Relaxed structures from a DFT study of interstitial H near the interface of pseudomorphic Al0.25Ga0.75N on GaN(0001)

They can include metastable forms and reference structures, such as a clean host or a free molecule. Learned potentials proposed many of the starting structures, and made any amorphous part.

A periodic cell (Al20Ga140HN160, net moment 1 μB), relaxed in r2SCAN:
321
Lattice="12.7344 0 0 0 11.0283 0 0 0 25.7721" pbc="T T T"
N 0.003 1.84 0.711
N 3.185 1.838 0.667
N 6.37 1.84 0.714
N 9.553 1.838 0.668
N 1.594 4.593 0.71
N 4.78 4.593 0.712
N 7.96 4.594 0.714
N 11.148 4.594 0.712
N 0.004 7.352 0.664
N 3.187 7.353 0.71
N 6.369 7.352 0.668
N 9.555 7.354 0.714
N 1.596 10.108 0.71
N 4.776 10.107 0.714
N 7.963 10.107 0.714
N 11.144 10.108 0.711
Ga 1.599 0.921 1.341
Ga 4.772 0.921 1.342
Ga 7.967 0.921 1.343
Ga 11.141 0.921 1.341
Ga 3.186 3.67 1.342
Ga 9.555 3.67 1.342
Ga 1.589 6.435 1.34
Ga 4.783 6.436 1.343
Ga 7.957 6.437 1.342
Ga 11.152 6.436 1.342
Ga 0.003 9.183 1.339
Ga 6.37 9.184 1.344
Ga 0.004 3.675 1.352
Ga 6.37 3.676 1.355
Ga 3.185 9.189 1.353
Ga 9.554 9.191 1.354
N 1.595 0.92 3.292
N 4.775 0.92 3.293
N 7.963 0.92 3.294
N 11.143 0.92 3.293
N 0.002 3.676 3.3
N 3.186 3.674 3.293
N 6.369 3.676 3.301
N 9.553 3.674 3.293
N 1.592 6.434 3.291
N 4.779 6.434 3.293
N 7.959 6.434 3.293
N 11.147 6.434 3.293
N 0.002 9.188 3.291
N 3.185 9.19 3.3
N 6.369 9.188 3.294
N 9.553 9.191 3.301
Ga 0.002 1.837 3.932
Ga 3.185 1.838 3.936
Ga 6.369 1.837 3.933
Ga 9.553 1.838 3.936
Ga 1.594 4.596 3.932
Ga 4.776 4.596 3.933
Ga 7.962 4.596 3.933
Ga 11.144 4.596 3.932
Ga 0.002 7.352 3.935
Ga 3.185 7.351 3.932
Ga 6.369 7.352 3.937
Ga 9.553 7.351 3.933
Ga 1.592 10.11 3.932
Ga 4.777 10.11 3.933
Ga 7.96 10.11 3.933
Ga 11.146 10.11 3.932
N 0.001 1.838 5.885
N 3.184 1.839 5.887
N 6.368 1.839 5.886
N 9.552 1.839 5.888
N 1.593 4.596 5.885
N 4.776 4.596 5.886
N 7.96 4.596 5.886
N 11.143 4.596 5.885
N 0.001 7.353 5.886
N 3.184 7.352 5.885
N 6.368 7.353 5.888
N 9.552 7.353 5.885
N 1.592 10.11 5.885
N 4.776 10.11 5.885
N 7.96 10.11 5.886
N 11.144 10.11 5.885
Ga 1.591 0.919 6.521
Ga 4.776 0.919 6.522
Ga 7.959 0.92 6.522
Ga 11.144 0.919 6.522
Ga 0.001 3.677 6.521
Ga 3.184 3.677 6.522
Ga 6.368 3.677 6.523
Ga 9.552 3.677 6.522
Ga 1.592 6.434 6.522
Ga 4.775 6.434 6.522
Ga 7.96 6.434 6.522
Ga 11.143 6.434 6.522
Ga 0.001 9.191 6.522
Ga 3.184 9.191 6.521
Ga 6.368 9.191 6.521
Ga 9.552 9.191 6.522
N 1.591 0.92 8.476
N 4.775 0.92 8.477
N 7.959 0.92 8.477
N 11.143 0.92 8.476
N 0 3.677 8.478
N 3.183 3.678 8.477
N 6.367 3.677 8.48
N 9.551 3.678 8.477
N 1.591 6.434 8.476
N 4.775 6.434 8.477
N 7.96 6.434 8.477
N 11.143 6.434 8.476
N 0 9.192 8.476
N 3.183 9.192 8.478
N 6.367 9.192 8.476
N 9.551 9.192 8.478
Ga -0.001 1.838 9.111
Ga 3.182 1.839 9.107
Ga 6.367 1.838 9.111
Ga 9.551 1.839 9.108
Ga 1.592 4.597 9.11
Ga 4.774 4.597 9.111
Ga 7.96 4.597 9.111
Ga 11.142 4.597 9.11
Ga 0 7.354 9.109
Ga 3.182 7.353 9.11
Ga 6.367 7.354 9.107
Ga 9.552 7.353 9.11
Ga 1.59 10.111 9.111
Ga 4.776 10.111 9.11
Ga 7.958 10.111 9.11
Ga 11.144 10.111 9.111
N 3.18 1.839 11.062
N 6.366 1.837 11.071
N 9.55 1.84 11.063
N 12.732 1.837 11.069
N 1.591 4.599 11.068
N 4.771 4.599 11.071
N 7.96 4.599 11.071
N 11.139 4.599 11.069
N 3.181 7.352 11.068
N 6.366 7.355 11.062
N 9.551 7.352 11.068
N 12.733 7.354 11.064
N 1.587 10.112 11.068
N 4.776 10.111 11.068
N 7.956 10.112 11.068
N 11.144 10.113 11.069
Ga 1.59 0.921 11.702
Ga 4.77 0.92 11.698
Ga 7.961 0.921 11.7
Ga 11.14 0.922 11.704
Ga 3.179 3.675 11.697
Ga 6.365 3.678 11.689
Ga 9.552 3.675 11.7
Ga 12.732 3.678 11.691
Ga 1.588 6.436 11.701
Ga 4.775 6.439 11.697
Ga 7.957 6.439 11.698
Ga 11.143 6.436 11.702
Ga 3.181 9.192 11.69
Ga 6.366 9.191 11.701
Ga 9.55 9.193 11.691
Ga 12.733 9.19 11.703
N 6.364 3.679 13.648
N 12.731 3.677 13.643
N 3.18 9.193 13.642
N 9.55 9.194 13.643
N 1.619 0.938 13.666
N 4.738 0.936 13.663
N 7.99 0.938 13.665
N 11.108 0.94 13.668
N 3.177 3.64 13.663
N 9.552 3.642 13.666
N 1.559 6.453 13.666
N 4.804 6.458 13.662
N 7.928 6.458 13.663
N 11.173 6.453 13.667
N 6.366 9.158 13.666
N 12.732 9.156 13.667
Al 3.178 1.837 14.26
Ga 6.363 1.831 14.258
Al 9.549 1.84 14.265
Ga 12.731 1.84 14.277
Ga 1.586 4.597 14.274
Ga 4.761 4.604 14.251
Ga 7.965 4.604 14.258
Ga 11.143 4.598 14.275
Ga 3.179 7.357 14.273
Al 6.367 7.357 14.26
Ga 9.553 7.357 14.275
Al 12.733 7.355 14.265
Ga 1.589 10.111 14.277
Ga 4.772 10.108 14.274
Ga 7.959 10.11 14.274
Ga 11.142 10.112 14.278
N 3.179 1.838 16.161
N 9.544 1.844 16.168
N 6.358 1.875 16.226
N 12.73 1.875 16.238
N 1.556 4.578 16.238
N 4.782 4.592 16.223
N 7.924 4.586 16.226
N 11.172 4.581 16.24
N 0 7.354 16.163
N 3.181 7.39 16.237
N 6.367 7.356 16.161
N 9.552 7.393 16.238
N 1.621 10.093 16.239
N 4.741 10.091 16.237
N 7.987 10.094 16.239
N 11.111 10.096 16.239
Al 6.337 3.695 16.709
Ga 1.591 0.921 16.837
Ga 4.761 0.919 16.828
Ga 7.959 0.919 16.829
Ga 11.134 0.925 16.84
Ga 3.172 3.666 16.823
Ga 9.553 3.678 16.83
Al 12.732 3.676 16.832
Ga 1.583 6.438 16.836
Ga 4.779 6.448 16.823
Ga 7.955 6.446 16.828
Ga 11.15 6.442 16.838
Al 3.179 9.191 16.831
Ga 6.364 9.187 16.837
Al 9.553 9.196 16.832
Ga 12.732 9.186 16.839
H 7.36 3.101 18.405
N 6.494 3.605 18.663
N 0.008 3.673 18.727
N 3.181 9.177 18.726
N 9.557 9.203 18.727
N 1.621 0.936 18.798
N 4.718 0.915 18.795
N 7.977 0.948 18.805
N 11.104 0.945 18.801
N 3.208 3.627 18.791
N 9.541 3.65 18.805
N 1.565 6.446 18.798
N 4.83 6.436 18.791
N 7.938 6.487 18.796
N 11.181 6.454 18.799
N 0 9.152 18.799
N 6.366 9.155 18.799
Al 3.172 1.825 19.409
Al 9.553 1.839 19.417
Ga 12.733 1.842 19.407
Ga 1.584 4.59 19.405
Ga 4.715 4.629 19.433
Ga 11.166 4.595 19.406
Al 0.006 7.353 19.404
Ga 3.18 7.356 19.405
Al 6.375 7.364 19.409
Ga 9.575 7.385 19.409
Ga 1.595 10.102 19.406
Ga 4.757 10.079 19.41
Ga 7.972 10.099 19.407
Ga 11.144 10.113 19.407
Ga 6.313 1.713 19.48
Ga 8.045 4.705 19.479
N 3.186 1.833 21.294
N 9.551 1.84 21.3
N 4.828 4.565 21.349
N 0.007 7.35 21.291
N 6.374 7.353 21.294
N 0.002 1.875 21.363
N 6.362 1.866 21.389
N 1.569 4.571 21.359
N 7.935 4.586 21.388
N 11.182 4.575 21.362
N 3.193 7.382 21.36
N 9.557 7.393 21.365
N 1.629 10.086 21.362
N 4.743 10.086 21.365
N 7.996 10.09 21.364
N 11.114 10.091 21.363
Ga 1.596 0.917 21.974
Ga 4.753 0.91 21.997
Ga 7.979 0.915 21.989
Ga 11.142 0.921 21.976
Al 0.006 3.673 21.973
Ga 3.184 3.657 21.978
Al 6.379 3.671 21.984
Ga 9.569 3.664 21.988
Ga 1.589 6.434 21.973
Ga 4.792 6.443 21.979
Ga 11.157 6.438 21.975
Ga 7.96 6.458 21.997
Ga 0.003 9.18 21.972
Al 3.184 9.184 21.975
Ga 6.37 9.185 21.978
Al 9.558 9.193 21.976
N 1.63 0.938 23.926
N 4.741 0.935 23.938
N 7.998 0.938 23.933
N 11.111 0.939 23.927
N 3.191 3.634 23.924
N 9.556 3.635 23.933
N 0.005 3.676 23.861
N 6.373 3.674 23.864
N 4.816 6.449 23.924
N 1.561 6.451 23.924
N 7.929 6.456 23.938
N 11.182 6.453 23.926
N 0.003 9.149 23.925
N 6.37 9.149 23.928
N 3.187 9.186 23.862
N 9.554 9.191 23.864
Ga 0.004 1.842 24.535
Al 3.184 1.836 24.548
Ga 6.37 1.84 24.542
Al 9.556 1.837 24.549
Ga 1.592 4.592 24.535
Ga 4.784 4.591 24.54
Ga 7.961 4.593 24.541
Ga 11.154 4.594 24.538
Al 0.005 7.352 24.542
Ga 3.186 7.354 24.535
Al 6.37 7.353 24.549
Ga 9.559 7.359 24.541
Ga 1.599 10.105 24.535
Ga 4.773 10.101 24.541
Ga 7.967 10.104 24.541
Ga 11.143 10.107 24.536

A periodic cell (Al20Ga140HN160, charge +1), relaxed in HSE06:
321
Lattice="12.7344 0 0 0 11.0283 0 0 0 25.7721" pbc="T T T"
N -0.001 1.841 0.719
N 3.182 1.839 0.675
N 6.365 1.841 0.722
N 9.55 1.839 0.678
N 1.589 4.595 0.715
N 4.775 4.595 0.72
N 7.956 4.595 0.723
N 11.144 4.595 0.719
N 3.182 7.355 0.716
N 6.366 7.351 0.677
N 9.55 7.354 0.721
N 12.733 7.353 0.671
N 1.593 10.109 0.717
N 4.772 10.108 0.723
N 7.96 10.108 0.723
N 11.14 10.108 0.722
Ga 1.595 0.922 1.342
Ga 4.768 0.923 1.344
Ga 7.963 0.922 1.345
Ga 11.137 0.923 1.344
Ga 3.181 3.672 1.342
Ga 9.55 3.671 1.344
Ga 1.586 6.436 1.339
Ga 4.778 6.437 1.343
Ga 7.953 6.437 1.346
Ga 11.147 6.437 1.343
Ga 0 9.184 1.342
Ga 6.365 9.184 1.344
Ga 0 3.677 1.355
Ga 6.365 3.677 1.357
Ga 3.181 9.19 1.355
Ga 9.55 9.19 1.357
N 1.592 0.92 3.298
N 4.772 0.921 3.3
N 7.959 0.921 3.3
N 11.139 0.921 3.3
N 3.182 3.675 3.298
N 6.366 3.676 3.308
N 9.549 3.674 3.3
N 12.733 3.677 3.305
N 1.589 6.435 3.294
N 4.776 6.435 3.298
N 7.956 6.435 3.301
N 11.143 6.435 3.298
N 3.182 9.191 3.306
N 6.366 9.189 3.3
N 9.549 9.191 3.308
N 12.733 9.188 3.298
Ga 3.182 1.839 3.935
Ga 6.366 1.837 3.934
Ga 9.549 1.838 3.937
Ga 12.733 1.838 3.932
Ga 1.591 4.597 3.93
Ga 4.773 4.596 3.932
Ga 7.959 4.595 3.934
Ga 11.14 4.596 3.932
Ga -0.001 7.352 3.933
Ga 3.181 7.351 3.93
Ga 6.365 7.353 3.936
Ga 9.55 7.352 3.933
Ga 1.589 10.11 3.931
Ga 4.775 10.11 3.933
Ga 7.957 10.111 3.934
Ga 11.142 10.11 3.933
N 3.183 1.838 5.891
N 6.367 1.838 5.893
N 9.549 1.838 5.894
N 12.732 1.838 5.889
N 1.591 4.596 5.886
N 4.774 4.595 5.889
N 7.958 4.594 5.892
N 11.14 4.595 5.889
N -0.001 7.352 5.888
N 3.182 7.352 5.887
N 6.365 7.354 5.891
N 9.55 7.353 5.89
N 1.59 10.11 5.887
N 4.775 10.11 5.892
N 7.957 10.111 5.893
N 11.141 10.11 5.892
Ga 1.59 0.918 6.517
Ga 4.774 0.92 6.521
Ga 7.957 0.919 6.524
Ga 11.141 0.92 6.521
Ga 0 3.677 6.517
Ga 3.181 3.678 6.517
Ga 6.365 3.676 6.521
Ga 9.55 3.676 6.522
Ga 1.591 6.433 6.519
Ga 4.772 6.434 6.518
Ga 7.958 6.434 6.516
Ga 11.142 6.434 6.518
Ga 0 9.19 6.518
Ga 3.181 9.19 6.517
Ga 6.366 9.191 6.522
Ga 9.549 9.191 6.521
N 1.59 0.918 8.474
N 4.775 0.921 8.483
N 7.957 0.919 8.488
N 11.14 0.921 8.483
N 0.001 3.677 8.477
N 3.18 3.678 8.475
N 6.364 3.675 8.485
N 9.551 3.675 8.483
N 1.59 6.433 8.477
N 4.772 6.434 8.475
N 7.958 6.434 8.473
N 11.143 6.434 8.475
N 0 9.19 8.475
N 3.18 9.19 8.477
N 6.368 9.191 8.483
N 9.547 9.191 8.485
Ga 0.002 1.84 9.103
Ga 3.178 1.841 9.101
Ga 6.366 1.837 9.114
Ga 9.549 1.838 9.112
Ga 1.591 4.598 9.108
Ga 4.768 4.598 9.103
Ga 7.959 4.599 9.101
Ga 11.145 4.598 9.103
Ga 6.365 7.349 9.1
Ga 9.55 7.347 9.103
Ga 0 7.353 9.105
Ga 3.181 7.351 9.108
Ga 1.589 10.11 9.107
Ga 4.771 10.108 9.101
Ga 7.957 10.111 9.114
Ga 11.147 10.108 9.101
N 0.004 1.839 11.062
N 3.177 1.842 11.057
N 6.368 1.835 11.091
N 9.547 1.837 11.086
N 1.593 4.598 11.069
N 4.765 4.599 11.063
N 7.96 4.603 11.06
N 11.146 4.599 11.063
N 6.364 7.346 11.058
N 9.551 7.343 11.063
N 0.001 7.353 11.063
N 3.18 7.35 11.068
N 1.588 10.112 11.068
N 4.77 10.107 11.061
N 7.955 10.113 11.091
N 11.15 10.108 11.06
Ga 1.592 0.92 11.7
Ga 4.755 0.914 11.68
Ga 7.96 0.921 11.707
Ga 11.156 0.914 11.683
Ga 0.001 3.677 11.69
Ga 3.179 3.675 11.701
Ga 6.363 3.695 11.669
Ga 9.553 3.692 11.683
Ga 1.588 6.434 11.704
Ga 4.771 6.435 11.7
Ga 7.956 6.438 11.699
Ga 11.149 6.435 11.7
Ga 0.004 9.186 11.702
Ga 3.176 9.188 11.69
Ga 6.35 9.178 11.68
Ga 9.565 9.18 11.669
N 4.716 0.927 13.645
N 11.137 0.928 13.643
N 0 3.675 13.643
N 6.36 3.708 13.62
N 9.557 3.67 13.643
N 6.342 9.136 13.644
N 3.179 9.19 13.642
N 9.574 9.171 13.62
N 1.619 0.934 13.665
N 3.181 3.64 13.667
N 1.56 6.45 13.668
N 4.796 6.452 13.665
N 7.928 6.455 13.666
N 11.179 6.452 13.665
N 0.001 9.155 13.666
N 7.988 0.937 13.763
Ga 6.277 1.891 14.194
Al 9.627 1.884 14.19
Ga 7.959 10.006 14.194
Ga 0.012 1.842 14.283
Al 3.167 1.84 14.268
Ga 1.589 4.597 14.284
Ga 4.762 4.607 14.283
Ga 7.959 4.602 14.277
Ga 11.156 4.605 14.283
Al 6.357 7.338 14.267
Ga 9.56 7.339 14.282
Al 0.003 7.354 14.27
Ga 3.177 7.356 14.284
Ga 1.591 10.108 14.283
Ga 4.762 10.103 14.278
Ga 11.149 10.106 14.278
Ga 7.963 0.922 16.103
N 9.595 1.865 16.105
N 3.186 1.837 16.165
N 6.34 1.889 16.186
N 12.733 1.873 16.241
N 1.561 4.578 16.241
N 4.807 4.577 16.241
N 7.929 4.574 16.236
N 11.171 4.579 16.241
N -0.001 7.354 16.166
N 3.183 7.389 16.241
N 6.367 7.354 16.165
N 9.549 7.39 16.24
N 1.621 10.093 16.241
N 4.748 10.094 16.237
N 7.988 10.062 16.186
N 11.107 10.096 16.237
Ga 1.598 0.923 16.848
Ga 4.761 0.918 16.849
Ga 11.143 0.918 16.85
Al 0 3.678 16.844
Ga 3.181 3.669 16.848
Al 6.368 3.683 16.843
Ga 9.55 3.679 16.85
Ga 1.584 6.438 16.848
Ga 4.779 6.438 16.848
Ga 7.951 6.439 16.847
Ga 11.152 6.44 16.848
Ga 0.001 9.182 16.848
Al 3.18 9.19 16.843
Ga 6.357 9.18 16.848
Al 9.556 9.19 16.843
H 7.936 0.907 18.041
N 6.366 3.668 18.735
N 12.733 3.676 18.735
N 3.185 9.193 18.735
N 9.542 9.194 18.735
N 1.623 0.937 18.803
N 4.745 0.94 18.803
N 11.103 0.941 18.804
N 3.183 3.639 18.804
N 9.55 3.633 18.804
N 7.925 6.448 18.804
N 1.558 6.454 18.803
N 4.806 6.452 18.803
N 11.174 6.453 18.803
N 6.37 9.153 18.803
N 12.729 9.156 18.803
N 7.984 0.934 19.045
Ga 0.005 1.848 19.415
Al 3.176 1.839 19.413
Ga 1.584 4.594 19.414
Ga 4.776 4.596 19.415
Ga 7.95 4.59 19.421
Ga 11.153 4.596 19.415
Al 6.363 7.346 19.413
Al 0 7.354 19.412
Ga 3.181 7.362 19.414
Ga 9.552 7.354 19.415
Ga 1.597 10.105 19.414
Ga 4.766 10.105 19.421
Ga 11.133 10.105 19.42
Ga 6.31 1.877 19.48
Al 9.597 1.866 19.472
Ga 7.963 10.042 19.48
N 3.183 1.837 21.3
N 9.559 1.844 21.338
N -0.001 7.353 21.299
N 6.366 7.353 21.3
N 6.356 1.881 21.41
N 12.733 1.875 21.369
N 1.558 4.576 21.368
N 4.807 4.577 21.369
N 7.925 4.575 21.374
N 11.173 4.578 21.369
N 3.183 7.391 21.368
N 9.55 7.39 21.37
N 1.623 10.091 21.368
N 4.743 10.092 21.373
N 7.989 10.079 21.41
N 11.106 10.092 21.373
Ga 1.598 0.923 21.979
Ga 4.756 0.92 21.999
Ga 7.966 0.924 22.002
Ga 11.143 0.92 21.997
Al -0.001 3.677 21.979
Ga 3.182 3.668 21.979
Al 6.363 3.686 21.999
Ga 9.552 3.678 21.997
Ga 1.583 6.438 21.977
Ga 4.78 6.438 21.979
Ga 7.95 6.439 21.982
Ga 11.151 6.439 21.98
Ga 0 9.181 21.979
Al 3.18 9.19 21.98
Ga 6.357 9.174 21.999
Al 9.556 9.184 21.998
N 1.625 0.94 23.932
N 4.737 0.937 23.945
N 7.992 0.939 23.946
N 11.11 0.938 23.944
N 3.183 3.636 23.932
N 9.549 3.641 23.944
N 6.366 3.681 23.883
N 12.733 3.676 23.87
N 1.556 6.453 23.93
N 4.808 6.454 23.932
N 7.923 6.455 23.934
N 11.176 6.453 23.932
N 6.363 9.149 23.945
N -0.001 9.151 23.932
N 3.182 9.191 23.87
N 9.553 9.189 23.883
Ga 0.001 1.845 24.542
Ga 6.364 1.845 24.546
Ga 1.586 4.593 24.537
Ga 4.776 4.595 24.543
Ga 7.953 4.596 24.548
Ga 11.149 4.595 24.543
Al 0 7.353 24.546
Ga 3.182 7.358 24.537
Ga 9.551 7.355 24.544
Ga 1.595 10.107 24.538
Ga 4.766 10.105 24.547
Ga 7.963 10.105 24.546
Ga 11.14 10.105 24.547
Al 3.18 1.84 24.552
Al 9.551 1.84 24.555
Al 6.365 7.35 24.553

A periodic cell (Al20Ga140HN160, charge +1), relaxed in HSE06:
321
Lattice="12.7344 0 0 0 11.0283 0 0 0 25.7721" pbc="T T T"
N 0.001 1.84 0.712
N 3.183 1.838 0.671
N 6.367 1.84 0.716
N 9.551 1.837 0.672
N 1.592 4.593 0.711
N 4.779 4.593 0.715
N 7.958 4.593 0.716
N 11.146 4.594 0.714
N 0.002 7.351 0.667
N 3.185 7.353 0.712
N 6.367 7.352 0.672
N 9.553 7.354 0.716
N 1.595 10.107 0.712
N 4.774 10.106 0.716
N 7.961 10.107 0.716
N 11.142 10.108 0.713
Ga 1.596 0.92 1.341
Ga 4.77 0.921 1.343
Ga 7.965 0.921 1.344
Ga 11.139 0.921 1.342
Ga 3.184 3.67 1.343
Ga 9.553 3.67 1.343
Ga 1.587 6.435 1.34
Ga 4.78 6.435 1.344
Ga 7.955 6.436 1.343
Ga 11.15 6.436 1.342
Ga 0.001 9.184 1.34
Ga 6.367 9.184 1.345
Ga 0.001 3.675 1.354
Ga 6.368 3.675 1.357
Ga 3.183 9.188 1.355
Ga 9.552 9.19 1.356
N 1.593 0.92 3.295
N 4.773 0.92 3.296
N 7.96 0.92 3.296
N 11.14 0.92 3.295
N 0 3.676 3.303
N 3.183 3.674 3.296
N 6.367 3.676 3.305
N 9.551 3.674 3.296
N 1.59 6.434 3.294
N 4.777 6.434 3.296
N 7.957 6.434 3.296
N 11.144 6.434 3.295
N 0 9.188 3.294
N 3.183 9.19 3.303
N 6.367 9.188 3.297
N 9.55 9.19 3.304
Ga 0 1.837 3.933
Ga 3.183 1.838 3.937
Ga 6.367 1.837 3.935
Ga 9.551 1.838 3.937
Ga 1.592 4.596 3.934
Ga 4.774 4.595 3.935
Ga 7.96 4.596 3.935
Ga 11.142 4.596 3.934
Ga 0 7.352 3.936
Ga 3.183 7.351 3.934
Ga 6.367 7.352 3.938
Ga 9.551 7.351 3.934
Ga 1.59 10.109 3.933
Ga 4.775 10.11 3.934
Ga 7.958 10.11 3.935
Ga 11.144 10.11 3.934
N 3.182 1.839 5.891
N 6.366 1.838 5.89
N 9.55 1.839 5.891
N 12.733 1.838 5.888
N 1.591 4.596 5.888
N 4.774 4.596 5.89
N 7.958 4.596 5.89
N 11.141 4.596 5.889
N -0.001 7.353 5.89
N 3.182 7.352 5.889
N 6.366 7.352 5.891
N 9.55 7.352 5.889
N 1.59 10.11 5.888
N 4.774 10.11 5.889
N 7.957 10.11 5.889
N 11.142 10.11 5.888
Ga 1.589 0.919 6.523
Ga 4.774 0.919 6.524
Ga 7.957 0.919 6.524
Ga 11.142 0.919 6.523
Ga 3.182 3.677 6.524
Ga 6.366 3.677 6.524
Ga 9.55 3.677 6.524
Ga 12.733 3.676 6.523
Ga 1.59 6.434 6.523
Ga 4.773 6.434 6.524
Ga 7.958 6.434 6.524
Ga 11.141 6.434 6.523
Ga 3.182 9.191 6.523
Ga 6.366 9.191 6.523
Ga 9.55 9.191 6.523
Ga 12.733 9.191 6.523
N 1.588 0.92 8.479
N 4.773 0.92 8.48
N 7.956 0.92 8.481
N 11.14 0.92 8.48
N 3.181 3.678 8.48
N 6.365 3.677 8.484
N 9.548 3.678 8.481
N 12.732 3.677 8.482
N 1.589 6.434 8.479
N 4.772 6.434 8.481
N 7.957 6.434 8.481
N 11.14 6.434 8.479
N 3.181 9.191 8.482
N 6.365 9.192 8.479
N 9.549 9.191 8.482
N 12.732 9.191 8.48
Ga 3.18 1.839 9.109
Ga 6.365 1.838 9.113
Ga 9.549 1.839 9.11
Ga 12.732 1.838 9.113
Ga 1.589 4.597 9.112
Ga 4.771 4.597 9.113
Ga 7.958 4.597 9.113
Ga 11.139 4.597 9.112
Ga 3.18 7.352 9.112
Ga 6.365 7.354 9.109
Ga 9.549 7.353 9.112
Ga 12.732 7.354 9.11
Ga 1.588 10.111 9.112
Ga 4.774 10.11 9.111
Ga 7.956 10.111 9.112
Ga 11.142 10.111 9.113
N 3.179 1.839 11.066
N 6.364 1.837 11.075
N 9.548 1.84 11.067
N 12.73 1.837 11.073
N 1.589 4.598 11.072
N 4.769 4.598 11.075
N 7.958 4.598 11.075
N 11.137 4.599 11.072
N 3.179 7.352 11.072
N 6.364 7.355 11.066
N 9.549 7.352 11.072
N 12.731 7.354 11.067
N 1.586 10.112 11.072
N 4.774 10.111 11.072
N 7.954 10.112 11.072
N 11.142 10.113 11.073
Ga 1.589 0.921 11.704
Ga 4.767 0.92 11.7
Ga 7.96 0.921 11.702
Ga 11.137 0.922 11.705
Ga 3.177 3.674 11.699
Ga 6.364 3.678 11.691
Ga 9.55 3.675 11.702
Ga 12.73 3.677 11.693
Ga 1.586 6.436 11.704
Ga 4.774 6.439 11.699
Ga 7.955 6.439 11.7
Ga 11.142 6.436 11.704
Ga 3.179 9.192 11.692
Ga 6.364 9.191 11.703
Ga 9.549 9.192 11.693
Ga 12.731 9.19 11.705
N 12.729 3.677 13.646
N 3.178 9.192 13.645
N 9.548 9.193 13.646
N 1.616 0.938 13.669
N 4.737 0.935 13.666
N 7.987 0.937 13.669
N 11.107 0.939 13.671
N 3.174 3.641 13.666
N 9.549 3.643 13.669
N 6.361 3.679 13.652
N 1.557 6.452 13.67
N 4.801 6.458 13.666
N 7.927 6.457 13.667
N 11.17 6.453 13.67
N 6.363 9.159 13.669
N 12.73 9.157 13.67
Al 3.176 1.837 14.262
Ga 6.361 1.831 14.261
Al 9.547 1.84 14.267
Ga 12.729 1.841 14.28
Ga 1.582 4.596 14.276
Ga 4.76 4.603 14.253
Ga 7.962 4.603 14.261
Ga 11.142 4.598 14.278
Ga 3.177 7.358 14.276
Al 6.365 7.357 14.262
Ga 9.551 7.359 14.278
Al 12.731 7.355 14.267
Ga 1.588 10.11 14.279
Ga 4.768 10.107 14.276
Ga 7.958 10.109 14.277
Ga 11.139 10.112 14.28
N 3.178 1.838 16.165
N 9.541 1.844 16.171
N 6.356 1.874 16.229
N 12.728 1.874 16.241
N 1.555 4.578 16.241
N 4.78 4.591 16.226
N 7.923 4.586 16.229
N 11.169 4.581 16.243
N 3.18 7.389 16.24
N 6.365 7.355 16.165
N 9.55 7.392 16.241
N 12.732 7.354 16.166
N 1.618 10.093 16.241
N 4.74 10.092 16.24
N 7.984 10.094 16.242
N 11.11 10.096 16.241
Al 6.335 3.695 16.709
Ga 1.589 0.921 16.839
Ga 4.758 0.919 16.83
Ga 7.958 0.919 16.83
Ga 11.131 0.926 16.841
Ga 3.17 3.665 16.825
Ga 9.551 3.677 16.831
Al 12.73 3.675 16.834
Ga 1.58 6.438 16.837
Ga 4.778 6.448 16.825
Ga 7.953 6.447 16.831
Ga 11.149 6.442 16.84
Al 3.177 9.191 16.833
Ga 6.362 9.186 16.838
Al 9.551 9.196 16.834
Ga 12.73 9.184 16.84
H 7.355 3.104 18.416
N 6.489 3.607 18.668
N 0.005 3.673 18.73
N 3.178 9.177 18.73
N 9.554 9.204 18.73
N 1.618 0.935 18.8
N 4.716 0.914 18.797
N 7.972 0.95 18.806
N 11.101 0.945 18.802
N 3.208 3.628 18.793
N 9.536 3.651 18.806
N 1.564 6.444 18.799
N 4.828 6.434 18.794
N 7.936 6.486 18.798
N 11.177 6.453 18.801
N 6.364 9.156 18.801
N 12.732 9.152 18.801
Al 3.169 1.824 19.411
Al 9.55 1.839 19.419
Ga 12.73 1.843 19.409
Ga 1.581 4.589 19.407
Ga 4.713 4.629 19.435
Ga 11.163 4.594 19.407
Al 0.004 7.353 19.406
Ga 3.177 7.356 19.407
Al 6.373 7.365 19.411
Ga 9.573 7.386 19.41
Ga 1.594 10.101 19.408
Ga 4.753 10.079 19.411
Ga 7.97 10.099 19.409
Ga 11.14 10.113 19.409
Ga 6.31 1.713 19.483
Ga 8.042 4.706 19.482
N 3.184 1.833 21.296
N 9.548 1.84 21.302
N 4.826 4.565 21.349
N 0.005 7.349 21.294
N 6.372 7.353 21.297
N 0 1.874 21.364
N 6.36 1.865 21.39
N 1.569 4.571 21.36
N 7.933 4.587 21.39
N 11.178 4.576 21.363
N 3.192 7.381 21.36
N 9.555 7.392 21.366
N 1.627 10.086 21.363
N 4.742 10.086 21.366
N 7.992 10.091 21.364
N 11.112 10.092 21.364
Ga 1.595 0.917 21.976
Ga 4.75 0.91 21.999
Ga 7.978 0.915 21.991
Ga 11.138 0.922 21.978
Al 0.004 3.673 21.975
Ga 3.182 3.656 21.98
Al 6.377 3.671 21.986
Ga 9.566 3.663 21.99
Ga 1.586 6.434 21.974
Ga 4.791 6.443 21.98
Ga 11.156 6.438 21.976
Ga 7.957 6.459 21.999
Ga 0.001 9.179 21.974
Al 3.182 9.184 21.976
Ga 6.368 9.184 21.98
Al 9.556 9.193 21.978
N 1.627 0.937 23.927
N 4.739 0.935 23.939
N 7.994 0.938 23.935
N 11.109 0.939 23.928
N 3.189 3.635 23.925
N 9.553 3.636 23.934
N 0.003 3.675 23.863
N 6.37 3.674 23.867
N 4.813 6.448 23.925
N 1.56 6.45 23.925
N 7.927 6.455 23.939
N 11.179 6.452 23.927
N 0.001 9.149 23.926
N 6.368 9.149 23.929
N 3.185 9.186 23.865
N 9.552 9.191 23.866
Ga 0.001 1.843 24.537
Ga 6.368 1.84 24.544
Ga 1.589 4.592 24.536
Ga 4.783 4.59 24.542
Ga 7.958 4.593 24.543
Ga 11.152 4.593 24.54
Al 0.003 7.352 24.544
Ga 3.184 7.354 24.537
Ga 9.557 7.36 24.542
Ga 1.597 10.104 24.536
Ga 4.77 10.1 24.543
Ga 7.965 10.103 24.542
Ga 11.14 10.106 24.537
Al 3.181 1.836 24.55
Al 9.554 1.836 24.551
Al 6.368 7.353 24.551
